Relaxed structures: Pa-3 MgTe2(110) on Pbcn Rh2O3(001)

1 cell of MgTe2(110) on 2 of Rh2O3(001), with [001] along [100]; the film is strained by +4.0% and +2.9% in the plane and −1.9% along its normal. The learned potential PET-MAD placed the film on the substrate, for up to three pairs of terminations. DFT then relaxed up to 6 Å on each side of the interface, with the rest of the substrate held and the rest of the film rigid, and the same atoms of each slab alone.

The interface (18 Mg, 108 O, 72 Rh and 36 Te atoms), relaxed in r2SCAN+rVV10:
234
Lattice="0 7.2436 0 -10.3537 0 0 0 0 60.48" pbc="T T F"
O -10.059 3.903 7.286
O -4.882 3.903 7.286
O -9.825 1.119 7.946
O -4.648 1.119 7.946
O -7.264 2.558 7.906
O -2.087 2.558 7.906
Rh -6.465 4.372 8.308
Rh -1.288 4.372 8.308
Rh -9.012 6.564 8.417
Rh -3.835 6.564 8.417
Rh -6.495 0.841 8.588
Rh -1.318 0.841 8.588
Rh -9.08 2.889 8.58
Rh -3.903 2.889 8.58
O -5.769 6.177 9.022
O -0.592 6.177 9.022
O -8.323 4.759 9.115
O -3.146 4.759 9.115
O -7.989 0.088 9.812
O -2.812 0.088 9.812
O -5.462 3.621 9.827
O -0.285 3.621 9.827
O -5.727 1.097 10.594
O -0.55 1.097 10.594
O -8.327 2.533 10.571
O -3.15 2.533 10.571
Rh -9.061 4.394 10.991
Rh -3.885 4.394 10.991
Rh -6.464 6.485 10.979
Rh -1.288 6.485 10.979
Rh -9.062 0.787 11.334
Rh -3.885 0.787 11.334
Rh -6.488 2.85 11.333
Rh -1.311 2.85 11.333
O -7.215 4.718 11.764
O -2.038 4.718 11.764
O -9.799 6.152 11.764
O -4.622 6.152 11.764
O -7.502 0 12.51
O -2.325 0 12.51
O -10.1 3.622 12.514
O -4.923 3.622 12.514
O -9.805 1.097 13.241
O -4.628 1.097 13.241
O -7.216 2.525 13.241
O -2.039 2.525 13.241
Rh -6.472 4.395 13.688
Rh -1.295 4.395 13.688
Rh -9.061 6.47 13.688
Rh -3.884 6.47 13.688
Rh -6.47 0.773 14.016
Rh -1.293 0.773 14.016
Rh -9.058 2.849 14.016
Rh -3.881 2.849 14.016
O -8.314 4.718 14.463
O -3.137 4.718 14.463
O -5.726 6.147 14.463
O -0.549 6.147 14.463
O -8.027 0 15.197
O -2.85 0 15.197
O -5.439 3.622 15.197
O -0.262 3.622 15.197
O -5.726 1.097 15.932
O -0.549 1.097 15.932
O -8.314 2.525 15.932
O -3.137 2.525 15.932
Rh -9.058 4.395 16.378
Rh -3.881 4.395 16.378
Rh -6.47 6.47 16.378
Rh -1.293 6.47 16.378
Rh -9.061 0.773 16.706
Rh -3.884 0.773 16.706
Rh -6.472 2.849 16.706
Rh -1.295 2.849 16.706
O -7.216 4.718 17.153
O -2.039 4.718 17.153
O -9.805 6.147 17.153
O -4.628 6.147 17.153
O -7.503 0 17.887
O -2.327 0 17.887
O -10.092 3.622 17.887
O -4.915 3.622 17.887
O -9.805 1.097 18.622
O -4.628 1.097 18.622
O -7.216 2.525 18.622
O -2.039 2.525 18.622
Rh -6.472 4.395 19.069
Rh -1.295 4.395 19.069
Rh -9.061 6.47 19.069
Rh -3.884 6.47 19.069
Rh -6.47 0.773 19.396
Rh -1.293 0.773 19.396
Rh -9.058 2.849 19.396
Rh -3.881 2.849 19.396
O -8.314 4.718 19.843
O -3.137 4.718 19.843
O -5.726 6.147 19.843
O -0.549 6.147 19.843
O -8.027 0 20.577
O -2.85 0 20.577
O -5.439 3.622 20.577
O -0.262 3.622 20.577
O -5.726 1.097 21.312
O -0.549 1.097 21.312
O -8.314 2.525 21.312
O -3.137 2.525 21.312
Rh -9.058 4.395 21.759
Rh -3.881 4.395 21.759
Rh -6.47 6.47 21.759
Rh -1.293 6.47 21.759
Rh -9.061 0.773 22.086
Rh -3.884 0.773 22.086
Rh -6.472 2.849 22.086
Rh -1.295 2.849 22.086
O -7.216 4.718 22.533
O -2.039 4.718 22.533
O -9.805 6.147 22.533
O -4.628 6.147 22.533
O -7.503 0 23.267
O -2.327 0 23.267
O -10.092 3.622 23.267
O -4.915 3.622 23.267
O -9.805 1.097 24.002
O -4.628 1.097 24.002
O -7.216 2.525 24.002
O -2.039 2.525 24.002
Rh -6.472 4.395 24.449
Rh -1.295 4.395 24.449
Rh -9.061 6.47 24.449
Rh -3.884 6.47 24.449
Rh -6.47 0.773 24.776
Rh -1.293 0.773 24.776
Rh -9.058 2.849 24.776
Rh -3.881 2.849 24.776
O -8.314 4.718 25.223
O -3.137 4.718 25.223
O -5.726 6.147 25.223
O -0.549 6.147 25.223
O -2.824 7.232 25.919
O -8.039 0.01 25.973
O -5.439 3.635 25.955
O -0.272 3.618 25.962
O -5.731 1.121 26.685
O -0.555 1.09 26.688
O -8.328 2.529 26.705
O -3.128 2.531 26.684
Rh -9.075 4.404 27.15
Rh -3.886 4.416 27.122
Rh -1.278 6.45 27.129
Rh -6.489 6.492 27.156
Rh -3.868 0.778 27.397
Rh -9.078 0.771 27.492
Rh -1.296 2.835 27.476
Rh -6.486 2.878 27.47
O -4.623 6.166 27.834
O -2.034 4.7 27.929
O -7.255 4.751 27.9
O -9.8 6.15 27.924
O -4.958 3.722 28.623
O -2.321 7.204 28.587
O -7.534 0.019 28.682
O -10.099 3.648 28.699
O -4.58 1.122 29.214
O -9.875 1.096 29.425
O -7.215 2.529 29.377
O -2.099 2.467 29.357
Rh -6.528 4.397 29.826
Rh -3.831 6.489 29.787
Rh -1.35 4.323 29.86
Rh -9.107 6.519 29.908
Rh -3.965 2.844 30.138
Rh -6.379 0.742 30.219
Rh -1.455 0.712 30.191
Rh -9.056 2.787 30.216
O -5.647 6.095 30.618
O -8.333 4.708 30.731
O -3.172 4.717 30.663
O -0.573 6.074 30.669
O -5.53 3.535 31.25
O -0.294 3.447 31.428
Te -4.295 1.016 31.946
Te -8.209 0.914 31.981
Mg -4.625 5.032 32.133
Mg -9.788 5.123 32.138
Te -0.905 1.744 32.473
Te -1.979 6.028 33.699
Te -4.674 2.731 34.084
Te -8.393 4.526 34.795
Te -6.125 6.159 34.808
Mg -7.229 1.702 34.944
Mg -2.145 1.866 35.13
Te -1.982 4.654 36.116
Te -9.856 0.944 36.225
Te -3.53 0.878 37.407
Te -5.781 2.531 37.414
Mg -9.832 5.327 37.409
Mg -4.654 5.323 37.407
Te -9.834 2.509 38.537
Te -7.247 6.13 38.725
Te -0.944 6.148 39.849
Mg -7.244 1.706 39.852
Mg -2.065 1.708 39.853
Te -3.19 4.503 39.854
Te -7.238 4.526 40.981
Te -4.651 0.904 41.168
Te -8.707 0.878 42.295
Te -0.604 2.531 42.302
Mg -9.831 5.323 42.294
Mg -4.655 5.327 42.296
Te -4.657 2.509 43.424
Te -2.07 6.13 43.613
Mg -7.242 1.708 44.741
Mg -2.067 1.706 44.739
Te -8.367 4.503 44.741
Te -6.121 6.148 44.736
Te -2.061 4.526 45.868
Te -9.828 0.904 46.055
Te -3.53 0.878 47.182
Te -5.781 2.531 47.189
Mg -9.832 5.327 47.184
Mg -4.654 5.323 47.181
Te -9.838 2.474 48.343
Te -7.25 6.093 48.428
Te -3.143 4.487 49.497
Te -0.987 6.23 49.579
Mg -7.257 1.549 49.662
Mg -2.034 1.754 49.735
Te -7.101 4.438 50.692
Te -4.593 1.026 51.158
Mg -9.66 5.203 51.555
Mg -4.654 5.291 51.712
Te -8.747 0.73 52.056
Te -0.495 2.587 52.122
Te -4.761 2.888 53.238

The strained slab of Pa-3 MgTe2(110) alone (18 Mg and 36 Te atoms), relaxed in r2SCAN+rVV10:
54
Lattice="0 7.2436 0 -10.3537 0 0 0 0 35.84" pbc="T T F"
Te -4.566 0.563 6.963
Te -8.805 0.826 8.072
Te -0.567 2.658 8.118
Mg -4.657 5.386 8.456
Mg -9.989 5.445 8.638
Te -4.719 2.404 9.055
Te -2.201 6.208 9.498
Mg -7.278 1.66 10.472
Mg -2.045 1.866 10.528
Te -8.322 4.434 10.633
Te -6.154 6.164 10.697
Te -2.057 4.571 11.76
Te -9.817 0.943 11.873
Te -3.526 0.886 13.028
Te -5.777 2.54 13.035
Mg -9.828 5.335 13.03
Mg -4.65 5.332 13.028
Te -9.83 2.518 14.157
Te -7.243 6.139 14.346
Mg -7.24 1.715 15.473
Mg -2.061 1.717 15.474
Te -3.186 4.512 15.475
Te -0.94 6.157 15.47
Te -7.234 4.535 16.602
Te -4.647 0.913 16.789
Te -8.703 0.886 17.916
Te -0.6 2.54 17.922
Mg -9.827 5.332 17.915
Mg -4.652 5.335 17.917
Te -4.653 2.518 19.044
Te -2.066 6.139 19.234
Mg -7.238 1.717 20.361
Mg -2.063 1.715 20.36
Te -8.363 4.512 20.362
Te -6.117 6.157 20.357
Te -2.057 4.535 21.489
Te -9.824 0.913 21.676
Te -3.526 0.886 22.803
Te -5.777 2.54 22.81
Mg -9.828 5.335 22.804
Mg -4.65 5.332 22.802
Te -9.834 2.483 23.963
Te -7.246 6.102 24.049
Te -3.139 4.496 25.118
Te -0.983 6.239 25.2
Mg -7.253 1.558 25.283
Mg -2.03 1.762 25.356
Te -7.097 4.447 26.313
Te -4.588 1.034 26.778
Mg -9.656 5.212 27.176
Mg -4.65 5.3 27.333
Te -8.743 0.739 27.677
Te -0.491 2.596 27.743
Te -4.758 2.897 28.858
